Relaxed structures: P42/mnm ZnF2(100) on Pnnm OsSb2(110)

2 cells of ZnF2(100) on 1 of OsSb2(110), with [001] along [001]; the film is strained by +3.0% and −4.3% in the plane and +1.2% along its normal. The learned potential PET-MAD placed the film on the substrate, for up to three pairs of terminations. DFT then relaxed up to 6 Å on each side of the interface, with the rest of the substrate held and the rest of the film rigid, and the same atoms of each slab alone.

The interface (32 F, 10 Os, 20 Sb and 16 Zn atoms), relaxed in r2SCAN+rVV10:
78
Lattice="3.2256 0 0 0 8.9629 0 0 0 53.76" pbc="T T F"
Sb 3.223 3.891 6.556
Sb 1.611 8.832 7.505
Os 1.609 2.426 8.191
Os 3.223 6.877 8.287
Sb 1.613 4.96 9.108
Sb 0 1.857 10.243
Sb 3.224 7.958 10.656
Sb 1.613 4.855 11.927
Os 0 2.887 12.716
Os 1.613 7.368 12.716
Sb 1.613 0.919 13.504
Sb 0 6.819 14.763
Sb 0 3.968 15.118
Sb 1.613 0.905 16.377
Os 1.613 3.418 17.165
Os 0 7.9 17.165
Sb 1.613 5.932 17.954
Sb 0 2.869 19.213
Sb 0 0.018 19.568
Sb 1.613 5.918 20.827
Os 0 3.95 21.615
Os 1.613 8.431 21.615
Sb 1.613 1.982 22.404
Sb 3.225 7.859 23.683
Sb 3.191 5.024 24.003
Sb 1.641 1.859 25.266
Os 1.571 4.44 26.012
Os 0.056 8.864 26.024
Sb 1.668 6.938 27.032
Sb 3.149 3.499 27.807
F 0.547 0.651 28.663
F 0.179 5.011 29.205
Zn 2.147 1.516 29.597
Zn 1.854 6.396 29.664
F 0.485 2.522 30.588
F 0.263 7.181 30.589
F 1.977 0.328 31.135
F 1.875 5.009 31.238
Zn 0.298 3.984 32.001
Zn 0.345 8.456 32.109
F 1.943 3.062 32.934
F 1.936 7.568 32.985
F 0.327 0.837 33.526
F 0.317 5.306 33.517
Zn 1.93 1.734 34.423
Zn 1.93 6.215 34.423
F 0.317 2.599 35.365
F 0.317 7.08 35.365
F 1.93 0.355 35.848
F 1.93 4.836 35.848
Zn 0.318 3.975 36.792
Zn 0.318 8.456 36.792
F 1.931 3.111 37.733
F 1.931 7.592 37.733
F 0.318 0.873 38.218
F 0.318 5.354 38.218
Zn 1.93 1.734 39.16
Zn 1.93 6.215 39.16
F 0.317 2.599 40.103
F 0.317 7.08 40.103
F 1.93 0.355 40.586
F 1.93 4.836 40.586
Zn 0.318 3.975 41.53
Zn 0.318 8.456 41.53
F 1.931 3.07 42.43
F 1.931 7.551 42.43
F 0.317 0.826 43.002
F 0.317 5.308 43.002
Zn 1.93 1.74 43.9
Zn 1.93 6.222 43.9
F 0.317 2.696 44.762
F 0.317 7.178 44.762
F 1.931 0.505 45.44
F 1.931 4.987 45.44
Zn 0.322 3.926 46.309
Zn 0.322 8.408 46.309
F 1.936 3.343 47.243
F 1.936 7.824 47.243

The slab of Pnnm OsSb2(110) alone (10 Os and 20 Sb atoms), relaxed in r2SCAN+rVV10:
30
Lattice="3.2256 0 0 0 8.9629 0 0 0 34.56" pbc="T T F"
Sb 3.223 3.891 6.667
Sb 1.611 8.832 7.616
Os 1.609 2.426 8.302
Os 3.223 6.877 8.398
Sb 1.613 4.96 9.219
Sb 0 1.857 10.354
Sb 3.224 7.958 10.766
Sb 1.613 4.855 12.038
Os 0 2.887 12.826
Os 1.613 7.368 12.826
Sb 1.613 0.919 13.615
Sb 0 6.819 14.874
Sb 0 3.968 15.229
Sb 1.613 0.905 16.488
Os 1.613 3.418 17.276
Os 0 7.9 17.276
Sb 1.613 5.932 18.065
Sb 0 2.869 19.323
Sb 0 0.018 19.679
Sb 1.613 5.918 20.937
Os 0 3.95 21.726
Os 1.613 8.431 21.726
Sb 1.613 1.982 22.515
Sb 0 7.858 23.789
Sb 3.224 4.998 24.172
Sb 1.613 1.913 25.329
Os 0 8.955 26.137
Os 1.612 4.445 26.238
Sb 1.613 7.006 26.989
Sb 3.225 2.994 27.851

The strained slab of P42/mnm ZnF2(100) alone (32 F and 16 Zn atoms), relaxed in r2SCAN+rVV10:
48
Lattice="3.2256 0 0 0 8.9629 0 0 0 32" pbc="T T F"
F 0.271 1.062 6.745
F 0.271 5.542 6.745
Zn 1.884 1.639 7.679
Zn 1.884 6.121 7.678
F 0.272 2.725 8.531
F 0.272 7.205 8.531
F 1.885 0.426 9.227
F 1.885 4.907 9.226
Zn 0.272 3.94 10.082
Zn 0.272 8.421 10.082
F 1.885 3.022 10.972
F 1.885 7.503 10.972
F 0.272 0.785 11.55
F 0.272 5.267 11.55
Zn 1.885 1.695 12.445
Zn 1.885 6.177 12.445
F 0.272 2.56 13.388
F 0.272 7.041 13.388
F 1.885 0.316 13.871
F 1.885 4.798 13.871
Zn 0.273 3.936 14.815
Zn 0.273 8.418 14.815
F 1.886 3.072 15.756
F 1.886 7.553 15.756
F 0.273 0.834 16.24
F 0.273 5.316 16.24
Zn 1.885 1.695 17.183
Zn 1.885 6.177 17.183
F 0.272 2.56 18.125
F 0.272 7.041 18.125
F 1.885 0.316 18.608
F 1.885 4.798 18.608
Zn 0.273 3.936 19.552
Zn 0.273 8.418 19.552
F 1.886 3.031 20.452
F 1.886 7.513 20.452
F 0.272 0.788 21.025
F 0.272 5.269 21.025
Zn 1.885 1.702 21.923
Zn 1.885 6.183 21.923
F 0.272 2.658 22.785
F 0.272 7.139 22.785
F 1.886 0.467 23.463
F 1.886 4.948 23.463
Zn 0.277 3.888 24.332
Zn 0.277 8.369 24.332
F 1.891 3.304 25.266
F 1.891 7.786 25.266
